Relaxed surfaces of MgZr3Tc2 (Fd-3m)

Miller indices refer to the conventional cell with roughly a = 12.3 Å. A slab's termination, or an adsorbate's site, needn't be the most stable one. Unless it was free, the lattice is the bulk crystal's, which may come from another functional.

A (111) slab (8 Mg, 16 Tc and 24 Zr atoms), relaxed in r2SCAN with the first 20 atoms held:
48
Lattice="8.6336 0 0 -4.3168 7.4769 0 0 0 28.1364" pbc="T T F"
Zr -0.486 2.212 11.509
Zr 4.803 2.212 11.509
Zr 2.158 6.792 11.509
Tc 2.158 2 13.054
Tc 0.653 4.607 13.054
Tc 3.664 4.607 13.054
Zr -2.158 4.299 13.272
Zr -3.831 7.196 13.272
Zr -0.486 7.196 13.272
Tc 6.475 1.246 13.587
Mg 0 2.492 14.549
Mg 4.317 2.492 14.549
Mg 2.158 6.231 14.549
Tc 2.158 3.738 15.512
Zr 2.158 0.685 15.827
Zr -0.486 5.265 15.827
Zr 4.803 5.265 15.827
Tc 4.97 0.377 16.045
Tc 7.98 0.377 16.045
Tc 6.475 2.984 16.045
Mg 2.158 1.344 7.303
Mg 0.084 4.936 7.303
Mg 4.232 4.936 7.303
Tc -2.158 6.231 8.595
Zr 4.8 0.279 8.78
Zr 8.151 0.279 8.78
Zr 6.475 3.181 8.78
Tc 0.475 2.767 9.064
Tc 3.842 2.767 9.064
Tc 2.158 5.682 9.064
Zr 2.158 0.7 10.477
Zr -0.473 5.258 10.477
Zr 4.79 5.258 10.477
Mg 2.158 3.738 10.959
Zr 0.471 2.764 17.585
Zr 3.846 2.764 17.585
Zr 2.158 5.687 17.585
Mg 6.475 1.246 18.227
Zr -2.158 4.29 18.616
Zr -3.839 7.201 18.616
Zr -0.478 7.201 18.616
Tc -0.327 2.304 20.02
Tc 4.644 2.304 20.02
Tc 2.158 6.608 20.02
Tc -2.158 6.231 20.346
Zr 2.158 1.755 20.375
Zr 0.441 4.73 20.375
Zr 3.876 4.73 20.375

A (110) slab (12 Mg, 24 Tc and 36 Zr atoms), relaxed in r2SCAN with the first 24 atoms held:
72
Lattice="8.6336 0 0 0 12.2098 0 0 0 26.4453" pbc="T T F"
Zr 6.475 0.839 11.817
Tc 4.97 3.514 11.817
Tc 7.98 3.514 11.817
Zr 2.158 3.892 11.817
Mg 0 6.105 11.817
Mg 4.317 6.105 11.817
Zr 6.475 8.318 11.817
Tc 0.653 8.695 11.817
Tc 3.664 8.695 11.817
Zr 2.158 11.37 11.817
Tc 6.475 5.643 13.322
Tc 2.158 6.567 13.322
Zr 0.486 1.526 13.489
Zr 3.831 1.526 13.489
Zr 4.803 10.684 13.489
Zr 8.148 10.684 13.489
Mg 6.475 3.052 13.975
Mg 2.158 9.157 13.975
Zr 0.486 4.579 14.461
Zr 3.831 4.579 14.461
Zr 4.803 7.631 14.461
Zr 8.148 7.631 14.461
Tc 6.475 0.462 14.628
Tc 2.158 11.748 14.628
Mg 0 0 6.694
Mg 4.317 0 6.694
Zr 2.158 2.258 7.441
Zr 6.475 9.952 7.441
Zr 6.475 5.008 7.606
Zr 2.158 7.202 7.606
Tc 4.865 2.4 7.777
Tc 8.085 2.4 7.777
Tc 0.548 9.809 7.777
Tc 3.768 9.809 7.777
Tc 6.475 0.47 8.601
Tc 2.158 11.739 8.601
Zr 0.461 4.544 9.221
Zr 3.856 4.544 9.221
Zr 4.777 7.666 9.221
Zr 8.173 7.666 9.221
Mg 6.475 2.957 9.737
Mg 2.158 9.252 9.737
Zr 0.509 1.489 10.007
Zr 3.807 1.489 10.007
Zr 4.826 10.721 10.007
Zr 8.124 10.721 10.007
Tc 6.475 5.587 10.186
Tc 2.158 6.623 10.186
Mg 0 0 16.07
Mg 4.317 0 16.07
Zr 2.158 2.192 16.097
Zr 6.475 10.018 16.097
Zr 6.475 5.247 16.179
Zr 2.158 6.963 16.179
Tc 5.03 2.577 16.296
Tc 7.921 2.577 16.296
Tc 0.713 9.633 16.296
Tc 3.604 9.633 16.296
Tc 6.475 0.43 17.671
Tc 2.158 11.78 17.671
Zr 0.525 4.6 17.766
Zr 3.792 4.6 17.766
Zr 4.842 7.61 17.766
Zr 8.108 7.61 17.766
Zr 0.479 1.454 18.57
Zr 3.837 1.454 18.57
Zr 4.796 10.756 18.57
Zr 8.154 10.756 18.57
Mg 6.475 3.119 18.727
Tc 6.475 5.872 18.688
Tc 2.158 6.337 18.688
Mg 2.158 9.09 18.727

A (331) slab (16 Mg, 32 Tc and 48 Zr atoms), relaxed in r2SCAN with the first 41 atoms held:
96
Lattice="8.6336 0 0 4.3168 18.8165 0 0 0 26.2875" pbc="T T F"
Tc 4.97 3.512 11.149
Tc 7.98 3.512 11.149
Zr 2.158 3.144 11.235
Zr 3.831 14.967 11.166
Zr 9.119 14.967 11.166
Zr 4.803 8.802 11.621
Zr 8.148 8.802 11.621
Mg 4.317 0.99 11.743
Mg 8.634 0.99 11.743
Mg 10.792 10.399 11.743
Zr 4.803 11.996 11.866
Zr 8.148 11.996 11.866
Zr 3.831 5.831 12.321
Zr 9.119 5.831 12.321
Tc 4.97 17.285 12.338
Tc 7.98 17.285 12.338
Zr 10.792 17.653 12.251
Tc 2.158 8.027 12.973
Zr 6.475 14.682 12.951
Tc 6.475 1.785 13.102
Mg 6.475 4.457 13.144
Tc 6.475 7.128 13.185
Tc 2.158 0.886 13.314
Zr 10.792 13.048 13.336
Tc 3.664 10.444 13.95
Tc 9.287 10.444 13.95
Zr 3.831 3.082 13.967
Zr 9.119 3.082 13.967
Zr 6.475 10.077 14.037
Zr 3.831 15.734 14.422
Zr 9.119 15.734 14.422
Mg 4.317 7.923 14.544
Mg 8.634 7.923 14.544
Mg 6.475 17.331 14.544
Zr 4.803 0.111 14.667
Zr 8.148 0.111 14.667
Tc 4.97 5.401 15.139
Tc 7.98 5.401 15.139
Zr 2.158 5.769 15.052
Zr 4.803 12.763 15.122
Zr 8.148 12.763 15.122
Mg 10.792 9.775 7.556
Tc 2.158 6.82 7.792
Zr 6.475 17.106 7.786
Tc 6.475 6.278 7.981
Zr 4.735 8.078 8.36
Zr 8.215 8.078 8.36
Mg 4.05 12.591 8.381
Mg 8.901 12.591 8.381
Zr 10.792 15.161 8.49
Mg 6.475 3.569 8.609
Tc 4.888 15.158 8.741
Tc 8.063 15.158 8.741
Zr 3.947 1.881 8.998
Zr 9.003 1.881 8.998
Zr 3.793 5.166 9.12
Zr 9.158 5.166 9.12
Zr 6.475 10.782 9.442
Zr 9.073 17.682 9.598
Zr 12.511 17.682 9.598
Tc 3.882 10.213 9.651
Tc 9.069 10.213 9.651
Tc 2.158 0.174 10.11
Tc 6.475 1.188 10.147
Tc 6.475 13.552 10.118
Zr 2.158 7.771 10.163
Zr 6.475 6.114 10.536
Tc 10.792 12.989 10.472
Mg 6.475 16.286 10.479
Zr 6.475 2.749 15.766
Mg 10.792 11.442 15.806
Tc 6.475 14.759 15.85
Zr 2.158 1.154 16.101
Tc 6.475 7.697 16.151
Tc 2.158 8.743 16.179
Tc 10.792 14.182 16.156
Tc 4.798 17.514 16.622
Tc 8.153 17.514 16.622
Zr 4.759 10.043 16.689
Zr 8.191 10.043 16.689
Zr 10.792 16.972 16.787
Zr 3.791 3.712 17.187
Zr 9.159 3.712 17.187
Zr 3.959 7.015 17.285
Zr 8.991 7.015 17.285
Tc 3.753 12.549 17.544
Tc 9.197 12.549 17.544
Mg 6.475 5.291 17.689
Zr 6.475 12.6 17.797
Mg 4.518 15.132 17.882
Mg 8.433 15.132 17.882
Zr 4.681 0.754 17.959
Zr 8.27 0.754 17.959
Tc 6.475 2.535 18.296
Tc 2.158 2.159 18.461
Zr 10.792 10.584 18.486

A (210) slab (16 Mg, 32 Tc and 48 Zr atoms), relaxed in r2SCAN with the first 34 atoms held:
96
Lattice="12.2098 0 0 -6.1049 13.6509 0 0 0 25.9208" pbc="T T F"
Zr 1.526 5.085 10.981
Tc 2.591 13.031 11.119
Zr -1.526 4.163 11.288
Tc -0.462 7.032 11.532
Zr -2.213 11.603 11.595
Zr 5.266 11.603 11.595
Tc 5.643 2.524 11.658
Zr 4.579 5.392 11.902
Tc 2.591 10.175 12.071
Zr 7.631 4.471 12.21
Zr 10.684 0.99 12.346
Mg 3.052 2.73 12.278
Mg 0 9.556 12.278
Tc -2.591 8.936 12.484
Zr 1.526 0.068 12.653
Tc 0.462 2.937 12.898
Zr 2.213 7.508 12.96
Zr 6.944 7.508 12.96
Tc 0.462 12.079 13.023
Zr 7.631 1.297 13.268
Tc -2.591 6.08 13.436
Zr 4.579 0.375 13.575
Mg 0 5.46 13.643
Mg 3.052 12.286 13.643
Zr -4.579 10.545 13.711
Tc 2.591 4.841 13.85
Zr 4.579 9.624 14.018
Zr 5.266 3.413 14.325
Zr 9.997 3.413 14.325
Tc 5.643 12.492 14.263
Tc -0.462 7.984 14.388
Zr -1.526 10.853 14.633
Tc 2.591 1.985 14.801
Zr 1.526 9.931 14.94
Mg 7.147 6.195 7.381
Zr -4.176 9.842 7.55
Mg 2.874 1.282 7.696
Tc 0.089 1.588 7.802
Zr 1.317 3.955 7.989
Zr 10.383 3.058 8.155
Tc -3.344 7.881 8.529
Tc 5.493 8.31 8.595
Zr 1.422 13.187 8.595
Zr -1.509 12.437 8.719
Zr 3.891 6.012 8.901
Zr -0.99 6.18 8.954
Tc 5.932 10.731 9.022
Tc 5.243 1.419 9.078
Mg 3.158 10.715 9.159
Mg 6.159 4.031 9.27
Tc 8.876 4.727 9.325
Zr 4.569 13.617 9.252
Zr -4.58 12.611 9.434
Tc 3.407 3.478 9.603
Zr -1.528 9.298 9.644
Zr 1.463 8.237 10.002
Tc 6.465 6.713 10.066
Tc 0.543 11.17 10.155
Zr 0.822 2.024 10.271
Zr 8.199 2.024 10.274
Tc 3.489 0.682 10.6
Zr 7.635 9.453 10.575
Mg 9.078 6.819 10.941
Zr 4.521 8.571 10.989
Mg -0.036 13.626 11.049
Mg -0.036 1.396 14.883
Mg -3.069 8.209 14.927
Zr 4.542 6.404 15.221
Tc 9.575 0.731 15.311
Zr 7.616 5.574 15.455
Zr -4.015 12.999 15.637
Tc 6.546 8.423 15.69
Zr 0.832 13.008 15.653
Tc 0.525 3.858 15.872
Zr 1.503 6.828 15.916
Zr -1.636 5.928 16.181
Tc 3.392 11.606 16.32
Zr 7.626 2.419 16.436
Zr 4.555 1.397 16.632
Mg 3.125 4.126 16.647
Tc -3.303 10.216 16.639
Tc 5.783 4.216 16.731
Mg 6.207 10.944 16.787
Tc 5.224 13.535 16.794
Zr -0.853 8.826 16.951
Zr 3.829 8.912 17.019
Zr 10.726 2.685 17.206
Tc 8.253 7.917 17.279
Zr 1.346 1.683 17.428
Tc 3.195 6.636 17.711
Zr -1.773 12.005 17.743
Zr 1.379 11.061 17.925
Zr 0.669 5.041 18.125
Mg 5.932 6.687 18.145
Tc 0.097 13.467 18.11
Mg 8.986 0.11 18.203

A (111) slab (16 Mg, 32 Tc and 48 Zr atoms), relaxed in r2SCAN with the first 34 atoms held:
96
Lattice="8.6336 0 0 0 14.9539 0 0 0 29.0986" pbc="T T F"
Tc 6.475 2 13.054
Tc 4.97 4.607 13.054
Tc 7.98 4.607 13.054
Tc 2.158 9.477 13.054
Tc 0.653 12.084 13.054
Tc 3.664 12.084 13.054
Zr 2.158 4.299 13.272
Zr 0.486 7.196 13.272
Zr 3.831 7.196 13.272
Zr 6.475 11.776 13.272
Zr 4.803 14.673 13.272
Zr 8.148 14.673 13.272
Tc 2.158 1.246 13.587
Tc 6.475 8.723 13.587
Mg 0 2.492 14.549
Mg 4.317 2.492 14.549
Mg 6.475 6.231 14.549
Mg 0 9.969 14.549
Mg 4.317 9.969 14.549
Mg 2.158 13.708 14.549
Tc 6.475 3.738 15.512
Tc 2.158 11.215 15.512
Zr 6.475 0.685 15.827
Zr 0.486 5.265 15.827
Zr 3.831 5.265 15.827
Zr 2.158 8.162 15.827
Zr 4.803 12.742 15.827
Zr 8.148 12.742 15.827
Tc 0.653 0.377 16.045
Tc 3.664 0.377 16.045
Tc 2.158 2.984 16.045
Tc 4.97 7.854 16.045
Tc 7.98 7.854 16.045
Tc 6.475 10.461 16.045
Mg 4.401 4.952 7.315
Mg 8.549 4.952 7.315
Mg 2.158 8.743 7.31
Tc 2.158 6.218 8.618
Zr 0.433 0.263 8.695
Zr 3.884 0.263 8.695
Zr 6.475 10.732 8.713
Tc 6.475 13.694 8.735
Zr 2.158 3.193 8.768
Zr 4.791 7.745 8.79
Zr 8.159 7.745 8.79
Tc 4.715 2.728 9.09
Tc 8.236 2.728 9.09
Tc 6.475 5.71 9.079
Tc 0.382 10.164 9.079
Tc 3.934 10.164 9.079
Tc 2.158 13.35 9.063
Zr 6.475 0.672 10.483
Zr 0.474 5.238 10.497
Zr 3.843 5.238 10.497
Zr 2.158 8.196 10.494
Zr 4.79 12.756 10.478
Zr 8.161 12.756 10.478
Mg 6.475 3.721 10.927
Mg 2.158 11.24 10.88
Zr 0.466 2.206 11.518
Zr 3.85 2.206 11.518
Zr 6.475 6.765 11.543
Zr 4.796 9.709 11.515
Zr 8.154 9.709 11.515
Zr 2.158 14.269 11.501
Zr 4.78 2.746 17.587
Zr 8.17 2.746 17.587
Zr 6.475 5.643 17.575
Zr 0.484 10.262 17.56
Zr 3.833 10.262 17.56
Zr 2.158 13.198 17.584
Mg 2.158 1.25 18.203
Mg 6.475 8.702 18.23
Zr 2.158 4.273 18.597
Zr 0.491 7.193 18.61
Zr 3.826 7.193 18.61
Zr 6.475 11.783 18.599
Zr 4.799 14.679 18.6
Zr 8.152 14.679 18.6
Tc 0.339 2.245 20.013
Tc 3.978 2.245 20.013
Tc 6.475 6.576 20.007
Tc 4.687 9.806 19.999
Tc 8.263 9.806 19.999
Tc 2.158 14.168 20.036
Zr 2.158 9.297 20.348
Zr 6.475 1.709 20.387
Zr 4.73 4.675 20.384
Zr 8.22 4.675 20.384
Tc 2.158 6.314 20.436
Zr 0.468 12.259 20.359
Zr 3.849 12.259 20.359
Tc 6.475 13.646 20.399
Mg 4.56 7.64 21.727
Mg 8.39 7.64 21.727
Mg 6.475 10.916 21.77

A (331) slab (16 Mg, 32 Tc and 48 Zr atoms), relaxed in r2SCAN with the first 41 atoms held:
96
Lattice="8.6336 0 0 4.3168 18.8165 0 0 0 26.0756" pbc="T T F"
Tc 4.97 3.512 11.149
Tc 7.98 3.512 11.149
Zr 2.158 3.144 11.235
Zr 3.831 14.967 11.166
Zr 9.119 14.967 11.166
Zr 4.803 8.802 11.621
Zr 8.148 8.802 11.621
Mg 4.317 0.99 11.743
Mg 8.634 0.99 11.743
Mg 10.792 10.399 11.743
Zr 4.803 11.996 11.866
Zr 8.148 11.996 11.866
Zr 3.831 5.831 12.321
Zr 9.119 5.831 12.321
Tc 4.97 17.285 12.338
Tc 7.98 17.285 12.338
Zr 10.792 17.653 12.251
Tc 2.158 8.027 12.973
Zr 6.475 14.682 12.951
Tc 6.475 1.785 13.102
Mg 6.475 4.457 13.144
Tc 6.475 7.128 13.185
Tc 2.158 0.886 13.314
Zr 10.792 13.048 13.336
Tc 3.664 10.444 13.95
Tc 9.287 10.444 13.95
Zr 3.831 3.082 13.967
Zr 9.119 3.082 13.967
Zr 6.475 10.077 14.037
Zr 3.831 15.734 14.422
Zr 9.119 15.734 14.422
Mg 4.317 7.923 14.544
Mg 8.634 7.923 14.544
Mg 6.475 17.331 14.544
Zr 4.803 0.111 14.667
Zr 8.148 0.111 14.667
Tc 4.97 5.401 15.139
Tc 7.98 5.401 15.139
Zr 2.158 5.769 15.052
Zr 4.803 12.763 15.122
Zr 8.148 12.763 15.122
Mg 10.792 9.664 7.426
Mg 4.788 12.569 7.736
Mg 8.159 12.569 7.735
Tc 2.158 6.816 7.793
Zr 6.475 17.073 7.824
Tc 6.475 6.278 7.974
Zr 4.774 8.146 8.379
Zr 8.176 8.146 8.379
Tc 10.79 12.339 8.448
Zr 10.792 15.029 8.358
Mg 6.475 3.592 8.645
Tc 4.862 15.113 8.735
Tc 8.088 15.112 8.735
Zr 3.97 1.874 9.013
Zr 8.98 1.874 9.013
Zr 3.806 5.222 9.137
Zr 9.145 5.222 9.137
Tc 3.816 10.58 9.497
Tc 9.134 10.58 9.497
Zr 6.474 10.666 9.525
Zr 9.054 17.643 9.596
Zr 12.529 17.643 9.596
Tc 2.159 0.14 10.124
Tc 6.475 1.168 10.142
Zr 2.158 7.893 10.105
Tc 6.475 13.521 10.051
Zr 6.475 6.213 10.526
Mg 6.475 16.243 10.484
Tc 10.792 12.792 10.673
Zr 6.475 2.769 15.712
Mg 10.792 11.453 15.807
Tc 6.476 14.739 15.823
Zr 2.158 1.213 16.072
Tc 6.475 7.751 16.129
Tc 10.792 14.211 16.14
Tc 2.159 8.749 16.196
Zr 4.756 10.049 16.686
Zr 8.196 10.049 16.686
Tc 4.831 17.646 16.687
Tc 8.12 17.645 16.686
Zr 10.792 16.982 16.8
Zr 3.887 3.822 17.047
Zr 9.064 3.822 17.047
Zr 3.948 7.046 17.295
Zr 9.002 7.046 17.295
Tc 3.751 12.575 17.542
Tc 9.2 12.576 17.542
Mg 6.475 5.35 17.697
Zr 6.476 12.618 17.787
Mg 4.549 15.175 17.83
Mg 8.402 15.175 17.831
Zr 4.751 0.742 17.951
Zr 8.199 0.742 17.951
Tc 6.475 2.532 18.211
Zr 10.792 10.639 18.496

A (511) slab (20 Mg, 40 Tc and 60 Zr atoms), relaxed in r2SCAN with the first 37 atoms held:
120
Lattice="8.6336 0 0 -4.3168 22.4308 0 0 0 26.4281" pbc="T T F"
Zr 0.486 7.84 11.186
Zr 3.831 7.84 11.186
Zr 2.158 10.572 11.245
Tc -0.653 15.08 11.168
Tc 4.97 15.08 11.168
Zr 6.475 6.044 11.392
Zr 0.486 21.133 11.774
Zr 3.831 21.133 11.774
Tc 2.158 2.984 11.879
Mg -2.158 17.031 12.2
Tc 6.475 8.647 12.52
Zr 0.486 12.929 12.625
Zr 3.831 12.929 12.625
Zr 2.158 5.587 13.007
Zr 6.475 1.059 13.154
Zr -0.486 3.79 13.213
Zr 4.803 3.79 13.213
Tc -0.653 18.982 13.231
Tc 4.97 18.982 13.231
Tc -2.158 11.543 13.34
Tc 2.158 8.395 13.409
Mg 0 9.969 13.374
Mg 4.317 9.969 13.374
Mg -2.158 21.185 13.374
Tc 0.653 0.956 13.517
Tc 3.664 0.956 13.517
Zr 0.486 16.148 13.536
Zr 3.831 16.148 13.536
Zr 2.158 18.879 13.595
Zr -2.158 14.352 13.742
Zr -0.486 7.01 14.123
Zr 4.803 7.01 14.123
Tc 2.158 11.292 14.229
Mg 2.158 2.908 14.549
Tc -2.158 16.954 14.87
Zr 0.486 21.237 14.975
Zr 3.831 21.237 14.975
Mg 6.475 0.157 7.151
Tc 2.158 14.093 8.111
Zr -0.493 18.815 8.069
Zr 4.81 18.815 8.069
Mg 0.049 15.772 8.232
Mg 4.268 15.772 8.232
Mg 6.475 4.796 8.257
Zr 2.158 6.588 8.371
Zr -2.158 11.522 8.591
Tc 5.282 2.248 8.668
Tc 7.668 2.248 8.668
Zr 0.577 9.577 8.697
Zr 3.739 9.577 8.697
Tc 2.158 17.571 8.813
Zr 2.158 2.263 8.947
Zr -3.856 22.055 8.934
Zr -0.461 22.055 8.934
Tc -0.183 6.765 8.957
Tc 4.5 6.765 8.957
Zr 2.158 20.172 9.184
Tc -2.158 14.501 9.279
Tc -2.158 17.27 9.34
Mg 6.475 8.524 9.543
Zr 0.511 12.85 9.459
Zr 3.806 12.85 9.459
Tc 6.475 0.315 10.106
Zr 0.419 4.503 10.248
Zr 3.898 4.503 10.248
Zr 2.158 15.217 10.596
Zr -2.158 19.761 10.648
Tc -0.688 10.572 10.73
Tc 5.005 10.572 10.73
Tc 6.475 3.316 10.932
Zr 0.464 17.874 10.862
Zr 3.852 17.874 10.862
Tc 2.158 0.161 11.001
Mg -0.046 1.667 11.065
Mg 4.363 1.667 11.065
Mg -2.158 12.815 11.16
Zr 6.475 9.304 15.47
Zr -0.481 12.092 15.517
Zr 4.797 12.092 15.517
Zr 2.158 13.849 15.494
Mg 2.158 7.037 15.584
Tc 0.67 4.777 15.749
Tc 3.647 4.777 15.749
Mg 0.059 18.286 15.679
Mg 4.258 18.286 15.679
Zr 6.475 4.699 15.833
Tc 2.158 16.642 15.816
Tc -2.158 19.785 15.758
Zr 4.779 2.032 15.89
Zr 8.171 2.032 15.89
Tc 0.686 9.292 15.989
Tc 3.63 9.292 15.989
Zr 2.158 0.161 16.085
Zr -0.414 15.44 16.502
Zr 4.731 15.44 16.502
Tc 2.158 19.634 16.668
Mg 2.158 11.329 17.189
Zr -0.479 6.945 17.306
Zr 4.796 6.945 17.306
Tc 2.158 2.642 17.426
Tc 2.158 5.502 17.617
Zr 2.158 22.256 17.577
Zr -2.158 17.722 17.703
Tc 0.211 13.139 17.754
Tc 4.106 13.139 17.754
Zr -3.879 20.307 17.844
Zr -0.438 20.307 17.844
Tc 6.475 2.426 17.981
Zr -0.58 10.308 17.989
Zr 4.897 10.308 17.989
Tc 0.979 17.642 18.052
Tc 3.338 17.642 18.052
Zr 2.158 8.358 18.167
Tc 6.475 5.142 18.289
Zr -2.158 13.312 18.309
Mg 2.158 15.106 18.52
Zr 0.501 1.063 18.652
Zr 3.815 1.063 18.652
Mg 0.189 4.083 18.818
Mg 4.128 4.083 18.818

A (211) slab (20 Mg, 40 Tc and 60 Zr atoms), relaxed in r2SCAN with the first 46 atoms held:
120
Lattice="8.6336 0 0 0 21.148 0 0 0 27.4616" pbc="T T F"
Zr 4.803 4.802 11.519
Zr 8.148 4.802 11.519
Zr 4.803 20.663 11.519
Zr 8.148 20.663 11.519
Tc 4.97 12.07 11.616
Tc 7.98 12.07 11.616
Tc 2.158 19.119 11.73
Zr 2.158 6.565 11.924
Zr 2.158 11.852 11.924
Mg 2.158 3.525 12.485
Tc 6.475 9.612 12.485
Mg 6.475 14.099 12.485
Tc 6.475 18.586 12.485
Zr 2.158 0.485 13.045
Zr 2.158 16.346 13.045
Tc 2.158 9.078 13.239
Tc 4.97 16.128 13.354
Tc 7.98 16.128 13.354
Zr 4.803 2.247 13.45
Zr 8.148 2.247 13.45
Zr 4.803 7.534 13.45
Zr 8.148 7.534 13.45
Mg 0 10.574 13.731
Mg 4.317 10.574 13.731
Zr 0.486 13.614 14.011
Zr 3.831 13.614 14.011
Zr 0.486 18.901 14.011
Zr 3.831 18.901 14.011
Tc 0.653 5.02 14.108
Tc 3.664 5.02 14.108
Tc 6.475 12.07 14.223
Zr 6.475 4.802 14.416
Zr 6.475 20.663 14.416
Tc 2.158 2.562 14.977
Mg 2.158 7.049 14.977
Tc 2.158 11.536 14.977
Mg 6.475 17.623 14.977
Zr 6.475 9.296 15.538
Zr 6.475 14.583 15.538
Tc 6.475 2.029 15.731
Tc 0.653 9.078 15.846
Tc 3.664 9.078 15.846
Zr 0.486 0.485 15.943
Zr 3.831 0.485 15.943
Zr 0.486 16.346 15.943
Zr 3.831 16.346 15.943
Mg 6.475 7.116 7.345
Tc 6.475 1.91 7.671
Zr 2.158 9.236 8.076
Mg 4.5 3.645 8.341
Mg 8.451 3.645 8.341
Zr 4.769 0.412 8.434
Zr 8.182 0.412 8.434
Zr 2.158 14.594 8.372
Zr 4.596 16.707 8.534
Zr 8.354 16.707 8.534
Tc 4.605 8.985 8.565
Tc 8.345 8.985 8.565
Tc 2.158 2.313 8.855
Zr 0.511 6.583 9.089
Zr 3.806 6.583 9.089
Zr 0.536 11.878 9.248
Zr 3.781 11.878 9.248
Tc 0.782 18.98 9.153
Tc 3.535 18.98 9.153
Tc 6.475 5.256 9.404
Zr 6.475 13.789 9.541
Zr 6.475 18.922 9.559
Mg 6.475 10.6 9.766
Tc 2.158 16.653 9.784
Tc 2.158 4.508 9.949
Mg 2.158 21.096 9.981
Zr 6.475 2.262 10.39
Zr 6.475 7.627 10.519
Tc 6.475 16.138 10.623
Tc 0.636 2.062 10.812
Tc 3.681 2.062 10.812
Zr 0.485 9.295 11.012
Zr 3.832 9.295 11.012
Zr 0.446 14.624 10.999
Zr 3.871 14.624 10.999
Mg 0.025 17.631 11.277
Mg 4.292 17.631 11.277
Mg 4.343 3.531 16.182
Mg 8.608 3.531 16.182
Zr 4.791 11.856 16.45
Zr 8.16 11.856 16.45
Zr 4.775 6.529 16.475
Zr 8.175 6.529 16.475
Tc 4.954 19.093 16.629
Tc 7.997 19.093 16.629
Tc 2.158 5.016 16.833
Zr 2.158 13.545 16.939
Zr 2.158 18.915 17.076
Mg 6.475 0.079 17.511
Tc 6.475 16.597 17.534
Tc 6.475 4.464 17.715
Mg 2.158 10.569 17.697
Zr 2.158 2.189 17.923
Zr 2.158 7.373 17.902
Tc 2.158 15.947 17.997
Zr 4.853 9.272 18.21
Zr 8.098 9.272 18.21
Tc 4.939 2.112 18.302
Tc 8.011 2.112 18.302
Zr 4.796 14.583 18.401
Zr 8.154 14.583 18.401
Tc 6.475 18.833 18.576
Zr 0.318 4.467 18.933
Zr 3.999 4.467 18.933
Tc 0.251 12.17 18.898
Tc 4.066 12.17 18.898
Mg 0.177 17.545 19.103
Mg 4.14 17.545 19.103
Zr 0.447 20.746 19.064
Zr 3.87 20.746 19.064
Zr 6.475 6.488 19.153
Zr 6.475 11.88 19.376
Tc 2.158 19.249 19.812
Mg 6.475 2.982 20.356

A (110) slab (12 Mg, 24 Tc and 36 Zr atoms), relaxed in r2SCAN:
72
Lattice="8.6336 0 0 0 12.2098 0 0 0 29.2569" pbc="T T F"
Tc 6.475 5.864 7.935
Tc 2.158 6.435 7.955
Mg 6.475 2.832 8.262
Zr 0.441 4.711 8.693
Zr 3.876 4.711 8.693
Zr 4.764 7.696 8.748
Zr 8.186 7.696 8.748
Mg 4.473 0.086 9.81
Mg 8.477 0.086 9.81
Zr 2.158 2.214 10.242
Tc 4.694 2.805 10.35
Tc 8.256 2.805 10.35
Zr 6.475 5.331 10.407
Zr 2.158 7.083 10.398
Tc 0.487 9.629 10.443
Tc 3.829 9.629 10.443
Zr 6.475 9.879 10.385
Tc 2.158 11.868 11.629
Tc 6.475 0.167 11.821
Zr 4.783 7.618 12.05
Zr 8.167 7.618 12.05
Zr 0.49 4.57 12.061
Zr 3.827 4.57 12.061
Mg 6.475 2.872 12.37
Mg 2.158 9.242 12.483
Zr 0.494 1.45 12.841
Zr 3.823 1.45 12.841
Zr 4.785 10.65 12.91
Zr 8.166 10.65 12.91
Tc 6.475 5.463 13.25
Tc 2.158 6.599 13.192
Zr 6.475 0.761 14.628
Tc 5.003 3.399 14.628
Tc 7.947 3.399 14.628
Zr 2.158 3.78 14.628
Mg 0.011 6.034 14.628
Mg 4.306 6.034 14.628
Zr 6.475 8.259 14.628
Tc 0.689 8.639 14.628
Tc 3.628 8.639 14.628
Zr 2.158 11.414 14.628
Tc 6.475 5.463 16.007
Tc 2.158 6.599 16.065
Zr 4.785 10.65 16.346
Zr 8.166 10.65 16.346
Zr 0.494 1.45 16.416
Zr 3.823 1.45 16.416
Mg 2.158 9.242 16.774
Mg 6.475 2.872 16.887
Zr 0.49 4.57 17.196
Zr 3.827 4.57 17.196
Zr 4.783 7.618 17.207
Zr 8.167 7.618 17.207
Tc 6.475 0.167 17.436
Tc 2.158 11.868 17.628
Tc 0.487 9.629 18.814
Tc 3.829 9.629 18.814
Tc 4.694 2.805 18.907
Tc 8.256 2.805 18.907
Zr 6.475 5.331 18.85
Zr 2.158 7.083 18.859
Zr 6.475 9.879 18.872
Zr 2.158 2.214 19.015
Mg 4.473 0.086 19.447
Mg 8.477 0.086 19.447
Zr 4.764 7.696 20.509
Zr 8.186 7.696 20.509
Zr 0.441 4.711 20.564
Zr 3.876 4.711 20.564
Mg 6.475 2.832 20.995
Tc 6.475 5.864 21.322
Tc 2.158 6.435 21.302
